Relaxed surfaces of Mn3In2Cl8 (C2/m)

Miller indices refer to the conventional cell with roughly a = 15.4 Å, b = 7.4 Å, c = 6.4 Å, beta = 107.2°. A slab's termination, or an adsorbate's site, needn't be the most stable one. Unless it was free, the lattice is the bulk crystal's, which may come from another functional.

A (101) slab (80 Cl, 20 In and 30 Mn atoms), relaxed in r2SCAN+rVV10:
130
Lattice="14.8202 0 0 -7.3607 18.346 0 0 0 25.8518" pbc="T T F"
Cl 0.015 4.197 6.981
Cl 7.425 4.197 6.981
Cl 3.719 6.965 7.434
Cl 11.129 6.965 7.434
In 0.027 10.803 7.364
In 7.438 10.803 7.364
Cl 3.717 3.64 7.728
Cl 11.127 3.64 7.728
Cl -5.669 16.561 7.802
Cl -1.65 16.567 7.783
Cl 1.741 16.561 7.802
Cl 5.76 16.567 7.783
In 0.003 0.631 7.925
In 7.413 0.631 7.925
Cl -1.681 13.034 7.947
Cl 1.749 13.028 7.944
Cl 5.729 13.034 7.947
Cl 9.159 13.028 7.944
Mn -1.778 5.515 7.956
Mn 1.806 5.517 7.959
Mn 5.632 5.515 7.956
Mn 9.216 5.517 7.959
Mn 0.039 14.907 8.166
Mn 7.449 14.907 8.166
Cl 0.013 7.257 8.293
Cl 7.423 7.257 8.293
In -3.653 17.244 9.866
In 3.758 17.244 9.866
Cl -3.667 10.954 10.087
Cl 3.743 10.954 10.087
Mn 3.717 3.19 10.199
Mn 11.127 3.19 10.199
Cl -1.962 5.063 10.315
Cl 2.001 5.079 10.321
Cl 5.448 5.063 10.315
Cl 9.411 5.079 10.321
Cl 0.034 10.911 10.328
Cl 7.444 10.911 10.328
Cl 1.894 1.528 10.366
Cl 5.534 1.519 10.367
Cl 9.304 1.528 10.366
Cl 12.944 1.519 10.367
Mn -1.918 12.696 10.422
Mn 1.988 12.691 10.419
Mn 5.492 12.696 10.422
Mn 9.398 12.691 10.419
Cl 0.035 14.455 10.577
Cl 7.446 14.455 10.577
In 3.74 8.056 10.815
In 11.15 8.056 10.815
Cl -3.673 14.362 10.807
Cl 3.737 14.362 10.807
In 0.013 6.073 12.191
In 7.423 6.073 12.191
Cl 3.717 3.194 12.785
Cl 11.128 3.194 12.785
Cl 0.062 18.084 12.774
Cl 7.472 18.084 12.774
Mn 1.786 1.483 12.925
Mn 5.647 1.479 12.927
Mn 9.196 1.483 12.925
Mn 13.057 1.479 12.927
Cl -1.736 8.926 12.939
Cl 1.797 8.911 12.935
Cl 5.674 8.926 12.939
Cl 9.207 8.911 12.935
Mn 0.036 10.654 12.926
Mn 7.446 10.654 12.926
Cl -1.725 12.396 12.917
Cl 1.808 12.381 12.912
Cl 5.685 12.396 12.917
Cl 9.218 12.381 12.912
Cl 0.01 3.223 13.078
Cl 7.42 3.223 13.078
Cl -3.646 18.114 13.067
Cl 3.764 18.114 13.067
In 0.059 15.235 13.661
In 7.469 15.235 13.661
Cl 3.744 6.946 15.044
Cl 11.154 6.946 15.044
In -3.668 13.251 15.037
In 3.742 13.251 15.037
Cl 0.036 6.852 15.274
Cl 7.446 6.852 15.274
Mn -1.916 8.617 15.433
Mn 1.99 8.612 15.43
Mn 5.494 8.617 15.433
Mn 9.4 8.612 15.43
Cl 1.898 1.442 15.484
Cl 5.538 1.433 15.486
Cl 9.308 1.442 15.484
Cl 12.948 1.433 15.486
Cl 0.038 10.396 15.524
Cl 7.448 10.396 15.524
Cl -5.377 16.245 15.537
Cl -1.93 16.229 15.531
Cl 2.034 16.245 15.537
Cl 5.481 16.229 15.531
Mn -3.646 18.118 15.653
Mn 3.764 18.118 15.653
Cl -3.671 10.354 15.765
Cl 3.739 10.354 15.765
In 3.724 4.064 15.985
In 11.134 4.064 15.985
Cl 0.059 14.051 17.559
Cl 7.469 14.051 17.559
Mn 0.032 6.4 17.686
Mn 7.443 6.4 17.686
In 0.02 2.331 17.926
In 7.43 2.331 17.926
Cl -1.677 8.28 17.908
Cl 1.753 8.273 17.905
Cl 5.733 8.28 17.908
Cl 9.163 8.273 17.905
Mn -5.561 15.792 17.896
Mn -1.734 15.791 17.893
Mn 1.849 15.792 17.896
Mn 5.676 15.791 17.893
Cl -1.669 4.747 18.05
Cl 1.722 4.74 18.069
Cl 5.741 4.747 18.05
Cl 9.132 4.74 18.069
Cl -3.645 17.667 18.124
Cl 3.765 17.667 18.124
Cl -3.648 14.342 18.418
Cl 3.762 14.342 18.418
In 0.044 10.505 18.487
In 7.454 10.505 18.487
Cl 0.056 17.11 18.871
Cl 7.466 17.11 18.871

A (11-2) slab (32 Cl, 8 In and 12 Mn atoms), relaxed in r2SCAN+rVV10 with the first 20 atoms held:
52
Lattice="8.5325 0 0 -0.4327 13.9752 0 0 0 25.8039" pbc="T T F"
In 5.77 0.642 10.669
Cl 1.058 3.328 10.983
Cl 5.693 5.455 11.027
Mn 3.384 4.517 11.1
Cl 4.36 8.868 11.642
Mn 6.602 9.95 11.864
Cl 0.311 11.031 12.086
Mn 1.72 1.406 12.628
Cl 7.943 0.469 12.701
Cl 4.046 2.596 12.745
In 7.866 5.282 13.059
Cl 2.694 5.717 13.191
Cl 7.311 8.181 13.482
In 2.138 8.617 13.613
Cl 5.959 11.303 13.928
Mn -0.248 12.492 14.045
Cl 2.062 13.43 13.972
Cl 1.161 2.868 14.587
Mn 3.403 3.949 14.809
Cl 5.644 5.031 15.031
In 6.497 3.199 7.051
Cl 0.807 3.871 7.336
In 0.517 6.728 7.496
Cl 0.134 10.99 7.579
Cl 6.24 6.027 7.736
Cl 4.683 9.185 7.913
Mn 6.708 10.24 8.475
Cl 7.888 1.074 8.626
Mn 1.518 2.125 8.948
Cl 3.847 3.012 9.067
Cl 2.696 6.433 9.638
Mn 5.028 7.31 9.554
In 2.178 11.195 9.743
Cl 7.464 8.444 9.975
Cl 5.927 11.712 10.195
Cl 2.292 0.203 10.418
Mn 6.639 9.388 15.636
Cl 0.474 10.606 15.614
Cl 4.289 8.575 15.861
Cl 7.555 13.849 16.11
Cl 4.148 2.231 16.527
In 3.778 12.999 16.459
Cl 2.573 5.518 16.628
Mn 5.167 6.544 16.846
In 7.931 2.883 17.026
Cl 7.382 7.472 16.969
Mn -0.234 12.038 17.485
Cl 6.301 10.841 17.72
Mn 3.311 3.793 18.166
Cl 1.725 12.662 18.476
Cl 5.162 5.121 18.826
Cl 1.435 2.824 19.044

A (33-2) slab (48 Cl, 12 In and 18 Mn atoms), relaxed in r2SCAN+rVV10 with the first 28 atoms held:
78
Lattice="8.5325 0 0 2.97 21.448 0 0 0 27.2208" pbc="T T F"
Cl 2.556 5.662 11.714
Cl 10.444 14.299 11.669
Cl 4.192 8.871 12.247
Mn 8.118 13.241 12.225
Cl 3.51 17.59 12.243
In 9.364 8.435 12.376
Cl 5.261 20.63 12.502
Mn 9.801 16.564 12.651
Cl 5.809 12.498 12.801
In 7.268 3.245 12.926
Cl 3.908 2.808 13.056
Cl 7.559 15.538 13.059
Mn 2.952 19.887 13.077
Cl 5.544 6.018 13.588
Cl 9.158 18.828 13.633
Mn 3.218 4.959 14.144
Cl 7.823 0.589 14.165
Cl 7.142 9.308 14.161
In 4.464 0.153 14.295
Cl 8.893 12.348 14.42
Mn 4.901 8.282 14.57
Cl 0.908 4.216 14.719
In 5.337 16.411 14.845
Cl 2.659 7.256 14.978
Mn 6.583 11.605 14.996
Cl 10.51 15.974 14.974
Cl 3.613 19.184 15.507
Cl 4.257 10.546 15.552
Cl 7.013 6.784 6.963
Cl 10.205 12.854 8.114
In 9.338 6.416 8.344
Cl 9.019 9.286 8.274
Cl 3.133 16.044 8.414
Mn 6.49 8.486 8.491
Cl 6.077 10.895 8.509
Mn 8.377 11.587 8.937
Cl 5.274 19.692 8.939
Cl 4.145 7.923 8.987
In 8.433 19.918 9.085
Mn 9.811 14.97 9.38
Cl 7.507 13.897 9.799
Cl 4.107 1.018 10.041
Cl 5.266 4.5 10.04
In 5.302 16.85 9.968
Mn 1.731 0.08 10.323
Cl 8.954 17.156 10.32
Cl 1.105 2.484 10.44
Cl 7.184 7.379 10.603
In 3.904 11.401 10.636
Mn 3.364 3.279 10.746
Cl 10.831 20.845 10.859
Mn 4.78 6.734 11.04
Cl 8.947 11.114 11.238
Cl 5.754 13.732 15.982
Mn 9.921 18.111 16.181
Cl 3.871 3.999 16.361
Mn 8.369 0.117 16.475
In 2.265 13.443 16.582
Cl 7.518 17.466 16.618
Cl 2.095 0.913 16.781
Mn 1.47 3.316 16.896
Cl 5.747 7.69 16.901
Cl 7.625 2.378 17.179
Cl 9.435 20.345 17.181
In 9.399 7.989 17.255
Cl 7.196 10.948 17.421
Mn 4.891 9.875 17.84
In 6.274 4.922 18.132
Cl 10.557 16.923 18.234
Cl 0.897 5.148 18.286
Mn 6.326 13.257 18.283
Cl 8.626 13.95 18.711
Mn 8.213 16.359 18.73
Cl 3.034 8.802 18.805
Cl 5.684 15.557 18.947
In 5.363 18.427 18.88
Cl 4.498 11.99 19.107
Cl 7.689 18.06 20.259

A (33-2) slab (80 Cl, 20 In and 30 Mn atoms), relaxed in r2SCAN+rVV10 with the first 28 atoms held:
130
Lattice="8.5325 0 0 2.97 21.448 0 0 0 34.8956" pbc="T T F"
Cl 3.613 19.184 15.507
Cl 4.257 10.546 15.552
Cl 2.242 1.026 16.08
Cl 5.893 13.755 16.084
Mn 9.819 18.125 16.062
In 2.533 13.319 16.213
Cl 3.992 4.066 16.339
Mn 0 0 16.488
Cl 7.51 17.382 16.638
In 8.969 8.129 16.763
Mn 1.683 3.323 16.915
Cl 5.61 7.693 16.893
Cl 9.261 20.422 16.897
Cl 7.245 10.902 17.425
Cl 7.889 2.264 17.47
Cl 0.992 5.474 18.003
Mn 4.919 9.843 17.981
Cl 8.844 14.192 17.999
In 6.165 5.037 18.132
Cl 10.594 17.232 18.258
Mn 6.602 13.166 18.407
Cl 2.61 9.1 18.557
In 7.039 21.295 18.682
Cl 4.36 12.14 18.815
Mn 8.285 16.489 18.833
Cl 3.679 20.859 18.812
Cl 2.345 2.62 19.344
Cl 5.959 15.43 19.389
Cl 7.385 6.819 6.967
Cl 1.841 12.731 8.233
In 1.15 6.306 8.379
Cl 3.218 15.976 8.464
Mn 6.744 8.324 8.633
Cl 6.349 10.724 8.598
Cl 9.356 9.138 8.695
Cl 4.377 7.753 8.984
In 8.708 19.828 9.007
Cl 5.701 19.464 9.149
Mn 8.596 11.457 9.152
Mn 9.954 14.87 9.475
Cl 7.658 13.795 9.864
Cl 5.414 4.36 9.99
In 5.404 16.605 10.13
Cl 8.962 17.085 10.273
Cl 1.511 2.237 10.375
Cl 4.524 0.714 10.485
In 3.983 11.305 10.549
Mn 5.076 21.265 10.563
Cl 7.333 7.152 10.706
Cl 11.133 20.796 10.8
Mn 3.707 3.033 10.905
Mn 4.902 6.588 11.082
Cl 9.133 11.137 11.478
Cl 2.659 5.477 11.681
Cl 2.044 14.297 11.797
Cl 4.258 8.828 12.211
Cl 3.485 17.583 12.188
Mn 8.137 13.283 12.338
In 7.712 3.128 12.45
In 9.563 8.321 12.395
Mn 9.764 16.606 12.609
Cl 5.841 12.402 12.737
Cl 5.385 20.444 12.803
Cl 7.54 15.566 13.041
Mn 2.973 19.884 13.064
Cl 4.2 2.824 13.229
Cl 5.599 5.982 13.552
Cl 9.177 18.883 13.587
Cl 7.858 0.639 14.113
Mn 3.28 4.974 14.149
Cl 7.202 9.306 14.162
In 4.636 0.128 14.415
Mn 4.98 8.267 14.535
Cl 0.955 4.163 14.645
Cl 8.837 12.445 14.563
In 5.321 16.419 14.81
Cl 10.484 16.007 14.95
Cl 2.71 7.259 14.957
Mn 6.548 11.593 14.995
Mn 8.586 1.573 19.901
Cl 3.892 5.906 19.94
Cl 7.621 18.608 19.946
In 4.251 18.196 20.084
Cl 6.297 0.721 20.332
Cl 5.647 9.003 20.251
Mn 1.621 4.899 20.36
In 1.965 13.038 20.481
Cl 7.932 3.86 20.734
Mn 3.321 8.192 20.746
Cl 7.276 12.527 20.783
Cl 1.002 7.184 21.344
Cl 8.927 15.731 21.308
Cl 2.402 10.342 21.666
Mn 6.598 14.731 21.831
Cl 10.565 19.047 21.855
Cl 4.186 14.171 22.092
Cl 0.762 0.764 22.158
Mn 8.341 18.008 22.286
In 7.421 10.038 22.446
In 5.571 4.844 22.501
Mn 9.969 21.331 22.557
Cl 2.344 4.337 22.685
Cl 6.088 17.032 22.707
Cl 7.53 20.317 23.099
Cl 3.942 7.689 23.215
Cl 6.005 2.029 23.419
Mn 1.701 6.578 23.813
Mn 2.893 10.133 23.991
Cl 6.97 13.818 24.095
Cl 7.803 6.011 24.189
In 2.622 1.86 24.346
Mn 4.494 13.35 24.332
Cl 2.075 12.453 24.409
Cl 5.089 10.93 24.521
Cl 9.144 17.528 24.622
In 4.169 18.008 24.767
Cl 9.719 8.805 24.905
Cl 10.448 20.818 25.031
Mn 8.152 19.744 25.42
Mn 6.542 1.708 25.744
Cl 3.87 15.149 25.748
Cl 2.228 5.413 25.911
In 9.395 14.786 25.889
Cl 5.782 4.027 26.203
Cl 8.789 2.44 26.297
Mn 8.394 4.84 26.263
Cl 6.356 18.638 26.432
In 5.456 6.859 26.515
Cl 4.763 0.434 26.663
Cl 7.754 6.347 27.928
